Relaxed surfaces of Ta5Si3 (I4/mcm)

Miller indices refer to the conventional cell with roughly a = 9.9 Å, c = 5.1 Å. A slab's termination, or an adsorbate's site, needn't be the most stable one. Unless it was free, the lattice is the bulk crystal's, which may come from another functional.

A (101) slab (12 Si and 20 Ta atoms), relaxed in r2SCAN:
32
Lattice="7.4875 0 0 0.8665 7.4372 0 0 0 23.2894" pbc="T T F"
Ta 1.616 4.399 7.87
Si 5.788 0.785 8.071
Si 2.116 1.897 8.076
Ta 6.56 5.645 8.154
Ta 4.45 3.089 8.328
Ta 1.514 7.137 8.544
Si 3.754 5.604 8.55
Ta 7.232 2.723 9.101
Ta 3.654 0.396 9.62
Si 8.029 4.993 10.218
Ta 2.652 3.384 10.385
Ta 5.451 4.855 10.428
Si 1.281 1.189 10.533
Ta 6.373 0.05 10.684
Si 5.013 2.296 10.972
Ta 2.703 6.156 11.213
Ta 7.384 2.824 12.077
Si 5.074 6.684 12.318
Ta 2.848 1.493 12.606
Si 0.452 0.353 12.756
Ta 4.636 4.125 12.862
Ta 7.435 5.596 12.904
Si 2.058 3.987 13.072
Ta 5.566 1.147 13.67
Ta 2.855 6.257 14.188
Ta 1.085 1.843 14.746
Si 6.333 3.376 14.739
Ta 5.637 5.891 14.962
Ta 3.527 3.335 15.135
Si 3.433 0.757 15.218
Si 7.971 7.083 15.213
Ta 0.983 4.581 15.42

A (101) slab with CO added as an adsorbate (1 C, 1 O, 12 Si and 20 Ta atoms), relaxed in r2SCAN with the first 18 atoms held:
34
Lattice="7.4875 0 0 0.8665 7.4372 0 0 0 23.2894" pbc="T T F"
Ta 1.616 4.399 6.62
Si 5.788 0.785 6.821
Si 2.116 1.897 6.826
Ta 6.56 5.645 6.904
Ta 4.45 3.089 7.078
Si 3.754 5.604 7.3
Ta 1.514 7.137 7.294
Ta 7.232 2.723 7.851
Ta 3.654 0.396 8.37
Si 8.029 4.993 8.968
Ta 2.652 3.384 9.135
Ta 5.451 4.855 9.178
Si 1.281 1.189 9.283
Ta 6.373 0.05 9.434
Si 5.013 2.296 9.722
Ta 2.703 6.156 9.963
Ta 7.384 2.824 10.827
Si 5.074 6.684 11.068
Ta 2.845 1.476 11.353
Si 0.428 0.349 11.5
Ta 4.641 4.123 11.614
Ta 7.419 5.57 11.652
Si 2.049 3.958 11.878
Ta 5.545 1.148 12.424
Ta 2.814 6.288 12.925
Si 6.451 3.415 13.412
Ta 1.088 1.832 13.493
Ta 5.598 5.861 13.818
Ta 3.638 3.282 13.936
Si 7.91 7.095 13.938
Si 3.413 0.743 13.972
Ta 1.098 4.651 14.343
C 2.932 5.001 15.049
O 4.233 4.862 15.316

A (101) slab with CO added as an adsorbate (1 C, 1 O, 12 Si and 20 Ta atoms), relaxed in r2SCAN with the first 18 atoms held:
34
Lattice="7.4875 0 0 0.8665 7.4372 0 0 0 23.2894" pbc="T T F"
Ta 1.616 4.399 6.62
Si 5.788 0.785 6.821
Si 2.116 1.897 6.826
Ta 6.56 5.645 6.904
Ta 4.45 3.089 7.078
Si 3.754 5.604 7.3
Ta 1.514 7.137 7.294
Ta 7.232 2.723 7.851
Ta 3.654 0.396 8.37
Si 8.029 4.993 8.968
Ta 2.652 3.384 9.135
Ta 5.451 4.855 9.178
Si 1.281 1.189 9.283
Ta 6.373 0.05 9.434
Si 5.013 2.296 9.722
Ta 2.703 6.156 9.963
Ta 7.384 2.824 10.827
Si 5.074 6.684 11.068
Ta 2.845 1.487 11.354
Si 0.447 0.334 11.507
Ta 4.628 4.137 11.603
Ta 7.409 5.57 11.624
Si 2.036 3.957 11.922
Ta 5.57 1.144 12.409
Ta 2.858 6.259 12.922
Si 6.404 3.419 13.436
Ta 1.087 1.829 13.488
Ta 5.654 5.912 13.719
Si 7.973 7.071 13.922
Si 3.42 0.747 13.968
Ta 3.61 3.326 13.991
Ta 1.034 4.61 14.394
C 2.879 4.377 15.533
O 1.984 4.908 16.241

A (101) slab with H added as an adsorbate (1 H, 12 Si and 20 Ta atoms), relaxed in r2SCAN with the first 18 atoms held:
33
Lattice="7.4875 0 0 0.8665 7.4372 0 0 0 23.2894" pbc="T T F"
Ta 1.616 4.399 6.62
Si 5.788 0.785 6.821
Si 2.116 1.897 6.826
Ta 6.56 5.645 6.904
Ta 4.45 3.089 7.078
Si 3.754 5.604 7.3
Ta 1.514 7.137 7.294
Ta 7.232 2.723 7.851
Ta 3.654 0.396 8.37
Si 8.029 4.993 8.968
Ta 2.652 3.384 9.135
Ta 5.451 4.855 9.178
Si 1.281 1.189 9.283
Ta 6.373 0.05 9.434
Si 5.013 2.296 9.722
Ta 2.703 6.156 9.963
Ta 7.384 2.824 10.827
Si 5.074 6.684 11.068
Ta 2.847 1.494 11.353
Si 0.454 0.343 11.497
Ta 4.63 4.128 11.606
Ta 7.428 5.59 11.656
Si 2.062 3.99 11.84
Ta 5.568 1.161 12.403
Ta 2.852 6.275 12.951
Ta 1.092 1.84 13.491
Si 6.338 3.381 13.481
Ta 5.64 5.879 13.722
Si 3.455 0.756 13.945
Ta 3.556 3.341 13.919
Si 7.964 7.109 13.967
Ta 0.961 4.626 14.177
H 1.879 3.086 14.973

A (101) slab with H added as an adsorbate (1 H, 12 Si and 20 Ta atoms), relaxed in r2SCAN with the first 18 atoms held:
33
Lattice="7.4875 0 0 0.8665 7.4372 0 0 0 23.2894" pbc="T T F"
Ta 1.616 4.399 6.62
Si 5.788 0.785 6.821
Si 2.116 1.897 6.826
Ta 6.56 5.645 6.904
Ta 4.45 3.089 7.078
Si 3.754 5.604 7.3
Ta 1.514 7.137 7.294
Ta 7.232 2.723 7.851
Ta 3.654 0.396 8.37
Si 8.029 4.993 8.968
Ta 2.652 3.384 9.135
Ta 5.451 4.855 9.178
Si 1.281 1.189 9.283
Ta 6.373 0.05 9.434
Si 5.013 2.296 9.722
Ta 2.703 6.156 9.963
Ta 7.384 2.824 10.827
Si 5.074 6.684 11.068
Ta 2.848 1.494 11.355
Si 0.446 0.341 11.498
Ta 4.63 4.133 11.616
Ta 7.426 5.58 11.655
Si 2.05 3.977 11.861
Ta 5.568 1.168 12.421
Ta 2.852 6.266 12.927
Ta 1.062 1.844 13.46
Si 6.373 3.437 13.471
Ta 5.653 5.938 13.71
Si 7.976 7.086 13.942
Si 3.407 0.771 13.968
Ta 3.533 3.342 13.953
Ta 1.043 4.608 14.277
H 2.474 4.047 15.401

A (101) slab with OH added as an adsorbate (1 H, 1 O, 12 Si and 20 Ta atoms), relaxed in r2SCAN with the first 18 atoms held:
34
Lattice="7.4875 0 0 0.8665 7.4372 0 0 0 23.2894" pbc="T T F"
Ta 1.616 4.399 6.62
Si 5.788 0.785 6.821
Si 2.116 1.897 6.826
Ta 6.56 5.645 6.904
Ta 4.45 3.089 7.078
Si 3.754 5.604 7.3
Ta 1.514 7.137 7.294
Ta 7.232 2.723 7.851
Ta 3.654 0.396 8.37
Si 8.029 4.993 8.968
Ta 2.652 3.384 9.135
Ta 5.451 4.855 9.178
Si 1.281 1.189 9.283
Ta 6.373 0.05 9.434
Si 5.013 2.296 9.722
Ta 2.703 6.156 9.963
Ta 7.384 2.824 10.827
Si 5.074 6.684 11.068
Ta 2.852 1.493 11.36
Si 0.44 0.343 11.498
Ta 4.634 4.13 11.628
Ta 7.43 5.58 11.642
Si 2.045 3.963 11.876
Ta 5.565 1.168 12.44
Ta 2.852 6.254 12.89
Ta 1.056 1.837 13.46
Si 6.396 3.447 13.472
Ta 5.676 5.934 13.701
Si 7.993 7.063 13.933
Si 3.397 0.745 13.976
Ta 3.542 3.306 13.963
Ta 1.09 4.585 14.351
O 2.534 4.185 15.76
H 2.994 4.974 16.069

A (101) slab with OH added as an adsorbate (1 H, 1 O, 12 Si and 20 Ta atoms), relaxed in r2SCAN with the first 18 atoms held:
34
Lattice="7.4875 0 0 0.8665 7.4372 0 0 0 23.2894" pbc="T T F"
Ta 1.616 4.399 6.62
Si 5.788 0.785 6.821
Si 2.116 1.897 6.826
Ta 6.56 5.645 6.904
Ta 4.45 3.089 7.078
Si 3.754 5.604 7.3
Ta 1.514 7.137 7.294
Ta 7.232 2.723 7.851
Ta 3.654 0.396 8.37
Si 8.029 4.993 8.968
Ta 2.652 3.384 9.135
Ta 5.451 4.855 9.178
Si 1.281 1.189 9.283
Ta 6.373 0.05 9.434
Si 5.013 2.296 9.722
Ta 2.703 6.156 9.963
Ta 7.384 2.824 10.827
Si 5.074 6.684 11.068
Ta 2.84 1.497 11.365
Si 0.45 0.339 11.516
Ta 4.624 4.129 11.615
Ta 7.416 5.582 11.623
Si 2.018 3.98 11.879
Ta 5.562 1.176 12.437
Ta 2.851 6.235 12.958
Si 6.428 3.447 13.433
Ta 1.073 1.855 13.496
Ta 5.666 5.915 13.716
Ta 3.578 3.318 13.875
Si 7.996 7.068 13.876
Si 3.414 0.753 13.978
Ta 1.026 4.606 14.506
O 1.271 4.597 16.383
H 1.658 5.19 17.029

A (101) slab (12 Si and 20 Ta atoms), relaxed in RPBE:
32
Lattice="7.5573 0 0 0.8792 7.5059 0 0 0 23.3861" pbc="T T F"
Ta 1.635 4.441 7.866
Si 5.85 0.797 8.078
Si 2.149 1.913 8.069
Ta 6.636 5.698 8.168
Ta 4.502 3.118 8.34
Si 3.793 5.656 8.574
Ta 1.541 7.206 8.558
Ta 7.313 2.755 9.117
Ta 3.694 0.405 9.647
Si 8.118 5.043 10.252
Ta 2.686 3.421 10.414
Ta 5.511 4.904 10.464
Si 1.3 1.204 10.569
Ta 6.436 0.053 10.72
Si 5.063 2.318 11.015
Ta 2.74 6.215 11.265
Ta 7.455 2.856 12.121
Si 5.132 6.753 12.371
Ta 2.88 1.511 12.667
Si 0.458 0.36 12.817
Ta 4.684 4.167 12.922
Ta 7.509 5.65 12.972
Si 2.077 4.027 13.134
Ta 5.622 1.16 13.739
Ta 2.882 6.315 14.269
Ta 1.097 1.865 14.828
Si 6.401 3.414 14.812
Ta 5.692 5.953 15.046
Ta 3.559 3.372 15.218
Si 3.466 0.768 15.308
Si 8.045 7.157 15.317
Ta 1.002 4.629 15.52

A (101) slab with CO added as an adsorbate (1 C, 1 O, 12 Si and 20 Ta atoms), relaxed in RPBE with the first 16 atoms held:
34
Lattice="7.5573 0 0 0.8792 7.5059 0 0 0 23.3861" pbc="T T F"
Ta 1.635 4.441 6.616
Si 5.85 0.797 6.828
Si 2.149 1.913 6.819
Ta 6.636 5.698 6.918
Ta 4.502 3.118 7.09
Si 3.793 5.656 7.324
Ta 1.541 7.206 7.308
Ta 7.313 2.755 7.867
Ta 3.694 0.405 8.397
Si 8.118 5.043 9.002
Ta 2.686 3.421 9.164
Ta 5.511 4.904 9.214
Si 1.3 1.204 9.319
Ta 6.436 0.053 9.47
Si 5.063 2.318 9.765
Ta 2.74 6.215 10.015
Ta 7.449 2.875 10.843
Si 5.125 6.748 11.146
Ta 2.876 1.495 11.411
Si 0.433 0.365 11.558
Ta 4.684 4.164 11.674
Ta 7.491 5.63 11.712
Si 2.065 3.999 11.941
Ta 5.602 1.168 12.488
Ta 2.838 6.348 13.007
Si 6.518 3.456 13.479
Ta 1.096 1.853 13.573
Ta 5.651 5.922 13.895
Ta 3.664 3.316 14.018
Si 7.98 7.169 14.038
Si 3.445 0.755 14.054
Ta 1.114 4.697 14.438
C 2.964 5.051 15.151
O 4.27 4.899 15.443

A (101) slab with CO added as an adsorbate (1 C, 1 O, 12 Si and 20 Ta atoms), relaxed in RPBE with the first 16 atoms held:
34
Lattice="7.5573 0 0 0.8792 7.5059 0 0 0 23.3861" pbc="T T F"
Ta 1.635 4.441 6.616
Si 5.85 0.797 6.828
Si 2.149 1.913 6.819
Ta 6.636 5.698 6.918
Ta 4.502 3.118 7.09
Si 3.793 5.656 7.324
Ta 1.541 7.206 7.308
Ta 7.313 2.755 7.867
Ta 3.694 0.405 8.397
Si 8.118 5.043 9.002
Ta 2.686 3.421 9.164
Ta 5.511 4.904 9.214
Si 1.3 1.204 9.319
Ta 6.436 0.053 9.47
Si 5.063 2.318 9.765
Ta 2.74 6.215 10.015
Ta 7.456 2.867 10.844
Si 5.13 6.744 11.134
Ta 2.88 1.504 11.41
Si 0.453 0.347 11.563
Ta 4.674 4.177 11.666
Ta 7.489 5.628 11.686
Si 2.053 3.994 11.992
Ta 5.629 1.165 12.473
Ta 2.885 6.322 13.002
Si 6.473 3.459 13.504
Ta 1.096 1.849 13.564
Ta 5.709 5.97 13.798
Si 8.047 7.143 14.02
Si 3.457 0.757 14.051
Ta 3.633 3.36 14.08
Ta 1.045 4.656 14.495
C 2.893 4.385 15.658
O 1.999 4.923 16.385

A (001) slab (24 Si and 40 Ta atoms), relaxed in RPBE:
64
Lattice="10.0467 0 0 0 10.0467 0 0 0 25.2106" pbc="T T F"
Ta 0 5.023 7.506
Si 0 0 7.568
Si 3.319 1.73 8.769
Ta 0.712 2.24 8.83
Si 8.352 3.321 8.791
Si 1.695 6.725 8.791
Ta 9.335 7.807 8.83
Si 6.727 8.317 8.769
Ta 7.841 0.694 8.889
Ta 5.734 2.792 8.936
Ta 2.7 4.31 8.897
Ta 7.347 5.737 8.897
Ta 4.312 7.255 8.936
Ta 2.206 9.352 8.889
Ta 5.023 0 9.719
Si 5.023 5.023 9.949
Ta 0 5.023 10.041
Si 0 0 10.077
Ta 2.195 0.77 11.335
Si 6.648 1.627 11.262
Ta 9.269 2.211 11.349
Ta 4.262 2.847 11.328
Si 1.63 3.382 11.345
Si 8.417 6.665 11.345
Ta 5.784 7.2 11.328
Ta 0.778 7.835 11.349
Si 3.398 8.42 11.262
Ta 7.852 9.276 11.335
Ta 7.228 4.264 11.35
Ta 2.819 5.783 11.35
Ta 5.023 0 12.514
Si 0 0 12.617
Si 5.023 5.023 12.593
Ta 0 5.023 12.696
Ta 7.842 0.76 13.861
Si 3.393 1.642 13.865
Ta 0.761 2.176 13.883
Ta 5.801 2.812 13.862
Si 8.422 3.396 13.949
Ta 2.828 4.253 13.876
Ta 7.218 5.794 13.876
Si 1.625 6.65 13.949
Ta 4.246 7.235 13.862
Ta 9.286 7.87 13.883
Si 6.653 8.405 13.865
Ta 2.204 9.287 13.861
Si 5.023 5.023 15.133
Ta 5.023 0 15.17
Si 0 0 15.261
Ta 0 5.023 15.492
Ta 2.324 0.714 16.313
Ta 9.336 2.232 16.275
Ta 7.229 4.329 16.321
Ta 2.818 5.718 16.321
Ta 0.711 7.815 16.275
Ta 7.723 9.333 16.313
Si 6.718 1.702 16.42
Ta 4.311 2.784 16.381
Si 1.704 3.293 16.441
Si 8.343 6.754 16.441
Ta 5.735 7.263 16.381
Si 3.329 8.345 16.42
Si 5.023 5.023 17.643
Ta 5.023 0 17.704

A (001) slab with CO added as an adsorbate (1 C, 1 O, 24 Si and 40 Ta atoms), relaxed in RPBE with the first 34 atoms held:
66
Lattice="10.0467 0 0 0 10.0467 0 0 0 25.2106" pbc="T T F"
Si 0 0 6.318
Ta 0 5.023 6.256
Si 3.319 1.73 7.519
Si 8.352 3.321 7.541
Si 1.695 6.725 7.541
Si 6.727 8.317 7.519
Ta 7.841 0.694 7.639
Ta 0.712 2.24 7.58
Ta 2.7 4.31 7.647
Ta 7.347 5.737 7.647
Ta 9.335 7.807 7.58
Ta 2.206 9.352 7.639
Ta 5.734 2.792 7.686
Ta 4.312 7.255 7.686
Ta 5.023 0 8.469
Si 5.023 5.023 8.699
Si 0 0 8.827
Ta 0 5.023 8.791
Si 6.648 1.627 10.012
Si 3.398 8.42 10.012
Ta 2.195 0.77 10.085
Ta 9.269 2.211 10.099
Ta 4.262 2.847 10.078
Si 1.63 3.382 10.095
Ta 7.228 4.264 10.1
Ta 2.819 5.783 10.1
Si 8.417 6.665 10.095
Ta 5.784 7.2 10.078
Ta 0.778 7.835 10.099
Ta 7.852 9.276 10.085
Ta 5.023 0 11.264
Si 5.023 5.023 11.343
Si 0 0 11.367
Ta 0 5.023 11.446
Ta 7.854 0.768 12.618
Si 3.383 1.633 12.619
Ta 0.758 2.192 12.622
Ta 5.781 2.814 12.627
Ta 2.834 4.253 12.63
Ta 7.22 5.8 12.622
Ta 4.252 7.249 12.59
Ta 9.294 7.875 12.644
Si 6.659 8.416 12.617
Ta 2.209 9.283 12.607
Si 8.413 3.403 12.701
Si 1.627 6.649 12.691
Ta 5.037 0.017 13.928
Si 5.023 5.042 13.882
Si 0.02 0.015 14.008
Ta 10.045 5.033 14.239
Ta 9.327 2.235 15.02
Ta 0.691 7.809 15.03
Si 3.321 8.308 15
Ta 7.739 9.33 15.033
Ta 4.318 2.806 15.124
Ta 7.212 4.313 15.066
Ta 2.81 5.715 15.075
Ta 2.3 0.681 15.249
Si 1.704 3.286 15.158
Si 8.321 6.741 15.188
Ta 5.722 7.273 15.156
Si 6.708 1.679 15.268
Si 5.015 5.037 16.393
Ta 4.948 9.992 16.534
C 2.846 0.165 17.142
O 3.506 9.9 18.172

A (001) slab with CO added as an adsorbate (1 C, 1 O, 24 Si and 40 Ta atoms), relaxed in RPBE with the first 34 atoms held:
66
Lattice="10.0467 0 0 0 10.0467 0 0 0 25.2106" pbc="T T F"
Si 0 0 6.318
Ta 0 5.023 6.256
Si 3.319 1.73 7.519
Si 8.352 3.321 7.541
Si 1.695 6.725 7.541
Si 6.727 8.317 7.519
Ta 7.841 0.694 7.639
Ta 0.712 2.24 7.58
Ta 2.7 4.31 7.647
Ta 7.347 5.737 7.647
Ta 9.335 7.807 7.58
Ta 2.206 9.352 7.639
Ta 5.734 2.792 7.686
Ta 4.312 7.255 7.686
Ta 5.023 0 8.469
Si 5.023 5.023 8.699
Si 0 0 8.827
Ta 0 5.023 8.791
Si 6.648 1.627 10.012
Si 3.398 8.42 10.012
Ta 2.195 0.77 10.085
Ta 9.269 2.211 10.099
Ta 4.262 2.847 10.078
Si 1.63 3.382 10.095
Ta 7.228 4.264 10.1
Ta 2.819 5.783 10.1
Si 8.417 6.665 10.095
Ta 5.784 7.2 10.078
Ta 0.778 7.835 10.099
Ta 7.852 9.276 10.085
Ta 5.023 0 11.264
Si 5.023 5.023 11.343
Si 0 0 11.367
Ta 0 5.023 11.446
Ta 7.814 0.763 12.61
Si 3.394 1.636 12.627
Ta 0.771 2.203 12.615
Ta 5.791 2.808 12.618
Ta 2.831 4.265 12.638
Ta 7.218 5.775 12.642
Ta 4.257 7.228 12.627
Ta 9.278 7.848 12.62
Si 6.664 8.394 12.638
Ta 2.226 9.281 12.612
Si 8.429 3.389 12.74
Si 1.62 6.652 12.735
Si 0.001 0.015 13.79
Si 5.02 5.018 13.906
Ta 5.03 10.022 13.942
Ta 10.042 5.026 14.265
Si 6.695 1.723 15.045
Ta 9.386 2.113 15.115
Ta 7.228 4.343 15.099
Ta 2.813 5.71 15.093
Ta 5.709 7.283 15.138
Ta 0.655 7.941 15.076
Si 3.303 8.348 15.13
Ta 2.165 0.654 15.169
Ta 4.303 2.77 15.185
Si 1.707 3.281 15.154
Si 8.317 6.775 15.151
Ta 7.91 9.396 15.158
C 0.102 9.992 15.891
Si 5.018 5.034 16.395
Ta 4.84 0.218 16.462
O 9.101 0.507 16.631

A (101) slab with H added as an adsorbate (1 H, 12 Si and 20 Ta atoms), relaxed in RPBE with the first 16 atoms held:
33
Lattice="7.5573 0 0 0.8792 7.5059 0 0 0 23.3861" pbc="T T F"
Ta 1.635 4.441 6.616
Si 5.85 0.797 6.828
Si 2.149 1.913 6.819
Ta 6.636 5.698 6.918
Ta 4.502 3.118 7.09
Si 3.793 5.656 7.324
Ta 1.541 7.206 7.308
Ta 7.313 2.755 7.867
Ta 3.694 0.405 8.397
Si 8.118 5.043 9.002
Ta 2.686 3.421 9.164
Ta 5.511 4.904 9.214
Si 1.3 1.204 9.319
Ta 6.436 0.053 9.47
Si 5.063 2.318 9.765
Ta 2.74 6.215 10.015
Ta 7.455 2.853 10.866
Si 5.13 6.75 11.121
Ta 2.881 1.511 11.412
Si 0.459 0.35 11.557
Ta 4.677 4.168 11.668
Ta 7.501 5.643 11.726
Si 2.08 4.027 11.907
Ta 5.624 1.172 12.472
Ta 2.878 6.335 13.031
Ta 1.101 1.859 13.57
Si 6.406 3.418 13.557
Ta 5.692 5.94 13.805
Si 3.489 0.769 14.034
Ta 3.589 3.38 14.004
Si 8.037 7.182 14.072
Ta 0.977 4.674 14.278
H 1.893 3.112 15.073

A (101) slab with H added as an adsorbate (1 H, 12 Si and 20 Ta atoms), relaxed in RPBE with the first 16 atoms held:
33
Lattice="7.5573 0 0 0.8792 7.5059 0 0 0 23.3861" pbc="T T F"
Ta 1.635 4.441 6.616
Si 5.85 0.797 6.828
Si 2.149 1.913 6.819
Ta 6.636 5.698 6.918
Ta 4.502 3.118 7.09
Si 3.793 5.656 7.324
Ta 1.541 7.206 7.308
Ta 7.313 2.755 7.867
Ta 3.694 0.405 8.397
Si 8.118 5.043 9.002
Ta 2.686 3.421 9.164
Ta 5.511 4.904 9.214
Si 1.3 1.204 9.319
Ta 6.436 0.053 9.47
Si 5.063 2.318 9.765
Ta 2.74 6.215 10.015
Ta 7.453 2.858 10.84
Si 5.137 6.751 11.124
Ta 2.882 1.511 11.412
Si 0.452 0.351 11.557
Ta 4.674 4.173 11.68
Ta 7.502 5.631 11.714
Si 2.061 4.01 11.928
Ta 5.627 1.188 12.489
Ta 2.878 6.317 13.003
Ta 1.071 1.869 13.54
Si 6.455 3.483 13.536
Ta 5.714 5.999 13.789
Si 3.44 0.773 14.049
Ta 3.557 3.367 14.037
Si 8.056 7.155 14.034
Ta 1.075 4.652 14.394
H 2.535 4.111 15.521

A (101) slab with OH added as an adsorbate (1 H, 1 O, 12 Si and 20 Ta atoms), relaxed in RPBE with the first 16 atoms held:
34
Lattice="7.5573 0 0 0.8792 7.5059 0 0 0 23.3861" pbc="T T F"
Ta 1.635 4.441 6.616
Si 5.85 0.797 6.828
Si 2.149 1.913 6.819
Ta 6.636 5.698 6.918
Ta 4.502 3.118 7.09
Si 3.793 5.656 7.324
Ta 1.541 7.206 7.308
Ta 7.313 2.755 7.867
Ta 3.694 0.405 8.397
Si 8.118 5.043 9.002
Ta 2.686 3.421 9.164
Ta 5.511 4.904 9.214
Si 1.3 1.204 9.319
Ta 6.436 0.053 9.47
Si 5.063 2.318 9.765
Ta 2.74 6.215 10.015
Ta 7.456 2.862 10.835
Si 5.133 6.771 11.125
Ta 2.871 1.523 11.424
Si 0.456 0.353 11.575
Ta 4.668 4.178 11.676
Ta 7.488 5.64 11.682
Si 2.031 4.023 11.938
Ta 5.62 1.197 12.502
Ta 2.878 6.296 13.036
Si 6.502 3.489 13.493
Ta 1.085 1.882 13.576
Ta 5.72 5.978 13.789
Ta 3.598 3.357 13.952
Si 8.073 7.142 13.967
Si 3.45 0.765 14.059
Ta 1.037 4.656 14.61
O 1.25 4.659 16.517
H 1.638 5.306 17.123

A (101) slab with OH added as an adsorbate (1 H, 1 O, 12 Si and 20 Ta atoms), relaxed in RPBE with the first 16 atoms held:
34
Lattice="7.5573 0 0 0.8792 7.5059 0 0 0 23.3861" pbc="T T F"
Ta 1.635 4.441 6.616
Si 5.85 0.797 6.828
Si 2.149 1.913 6.819
Ta 6.636 5.698 6.918
Ta 4.502 3.118 7.09
Si 3.793 5.656 7.324
Ta 1.541 7.206 7.308
Ta 7.313 2.755 7.867
Ta 3.694 0.405 8.397
Si 8.118 5.043 9.002
Ta 2.686 3.421 9.164
Ta 5.511 4.904 9.214
Si 1.3 1.204 9.319
Ta 6.436 0.053 9.47
Si 5.063 2.318 9.765
Ta 2.74 6.215 10.015
Ta 7.457 2.863 10.834
Si 5.145 6.756 11.119
Ta 2.889 1.51 11.416
Si 0.449 0.357 11.557
Ta 4.681 4.174 11.691
Ta 7.511 5.635 11.701
Si 2.061 3.999 11.941
Ta 5.628 1.191 12.507
Ta 2.883 6.31 12.966
Ta 1.073 1.865 13.54
Si 6.482 3.492 13.534
Ta 5.741 5.996 13.778
Ta 3.573 3.331 14.039
Si 8.076 7.136 14.024
Si 3.436 0.749 14.052
Ta 1.12 4.631 14.461
O 2.579 4.234 15.894
H 3.04 5.046 16.173

A (001) slab with H added as an adsorbate (1 H, 24 Si and 40 Ta atoms), relaxed in RPBE with the first 34 atoms held:
65
Lattice="10.0467 0 0 0 10.0467 0 0 0 25.2106" pbc="T T F"
Si 0 0 6.318
Ta 0 5.023 6.256
Si 3.319 1.73 7.519
Si 8.352 3.321 7.541
Si 1.695 6.725 7.541
Si 6.727 8.317 7.519
Ta 7.841 0.694 7.639
Ta 0.712 2.24 7.58
Ta 2.7 4.31 7.647
Ta 7.347 5.737 7.647
Ta 9.335 7.807 7.58
Ta 2.206 9.352 7.639
Ta 5.734 2.792 7.686
Ta 4.312 7.255 7.686
Ta 5.023 0 8.469
Si 5.023 5.023 8.699
Si 0 0 8.827
Ta 0 5.023 8.791
Si 6.648 1.627 10.012
Si 3.398 8.42 10.012
Ta 2.195 0.77 10.085
Ta 9.269 2.211 10.099
Ta 4.262 2.847 10.078
Si 1.63 3.382 10.095
Ta 7.228 4.264 10.1
Ta 2.819 5.783 10.1
Si 8.417 6.665 10.095
Ta 5.784 7.2 10.078
Ta 0.778 7.835 10.099
Ta 7.852 9.276 10.085
Ta 5.023 0 11.264
Si 5.023 5.023 11.343
Si 0 0 11.367
Ta 0 5.023 11.446
Ta 7.857 0.763 12.611
Si 3.388 1.627 12.642
Ta 0.756 2.188 12.622
Ta 5.79 2.81 12.621
Ta 2.831 4.251 12.624
Ta 7.219 5.796 12.621
Ta 4.246 7.241 12.602
Ta 9.29 7.876 12.639
Si 6.663 8.403 12.606
Ta 2.212 9.282 12.599
Si 8.417 3.401 12.702
Si 1.623 6.649 12.688
Si 5.02 5.037 13.877
Ta 5.046 10.03 13.944
Si 0.034 0.019 14.005
Ta 10.041 5.031 14.242
Ta 9.311 2.237 15.028
Ta 0.678 7.807 15.021
Si 3.293 8.308 15.04
Ta 7.768 9.333 15.011
Ta 4.304 2.81 15.125
Ta 7.21 4.309 15.064
Ta 2.802 5.702 15.07
Ta 5.722 7.266 15.126
Ta 2.318 0.699 15.22
Si 1.689 3.287 15.184
Si 8.317 6.741 15.192
Si 6.691 1.672 15.253
Si 5.01 5.045 16.386
Ta 4.7 0.091 16.475
H 2.868 0.41 17.071

A (001) slab with H added as an adsorbate (1 H, 24 Si and 40 Ta atoms), relaxed in RPBE with the first 34 atoms held:
65
Lattice="10.0467 0 0 0 10.0467 0 0 0 25.2106" pbc="T T F"
Si 0 0 6.318
Ta 0 5.023 6.256
Si 3.319 1.73 7.519
Si 8.352 3.321 7.541
Si 1.695 6.725 7.541
Si 6.727 8.317 7.519
Ta 7.841 0.694 7.639
Ta 0.712 2.24 7.58
Ta 2.7 4.31 7.647
Ta 7.347 5.737 7.647
Ta 9.335 7.807 7.58
Ta 2.206 9.352 7.639
Ta 5.734 2.792 7.686
Ta 4.312 7.255 7.686
Ta 5.023 0 8.469
Si 5.023 5.023 8.699
Si 0 0 8.827
Ta 0 5.023 8.791
Si 6.648 1.627 10.012
Si 3.398 8.42 10.012
Ta 2.195 0.77 10.085
Ta 9.269 2.211 10.099
Ta 4.262 2.847 10.078
Si 1.63 3.382 10.095
Ta 7.228 4.264 10.1
Ta 2.819 5.783 10.1
Si 8.417 6.665 10.095
Ta 5.784 7.2 10.078
Ta 0.778 7.835 10.099
Ta 7.852 9.276 10.085
Ta 5.023 0 11.264
Si 5.023 5.023 11.343
Si 0 0 11.367
Ta 0 5.023 11.446
Ta 7.845 0.762 12.614
Si 3.393 1.638 12.613
Ta 0.758 2.176 12.634
Ta 5.799 2.812 12.612
Ta 2.83 4.25 12.629
Ta 7.216 5.796 12.629
Ta 4.247 7.234 12.612
Ta 9.289 7.87 12.634
Si 6.654 8.408 12.613
Ta 2.201 9.284 12.614
Si 8.419 3.399 12.696
Si 1.627 6.648 12.696
Ta 5.023 0 13.903
Si 5.023 5.023 13.885
Si 0 0 14.022
Ta 0 5.023 14.238
Ta 9.332 2.234 15.022
Ta 0.715 7.813 15.022
Ta 2.339 0.72 15.058
Ta 4.309 2.77 15.123
Ta 7.225 4.325 15.071
Ta 2.822 5.722 15.071
Ta 5.737 7.277 15.123
Ta 7.708 9.326 15.058
Si 6.71 1.689 15.168
Si 1.702 3.298 15.195
Si 8.345 6.748 15.195
Si 3.336 8.358 15.168
Si 5.023 5.023 16.383
Ta 5.023 0 16.543
H 5.023 0 18.381
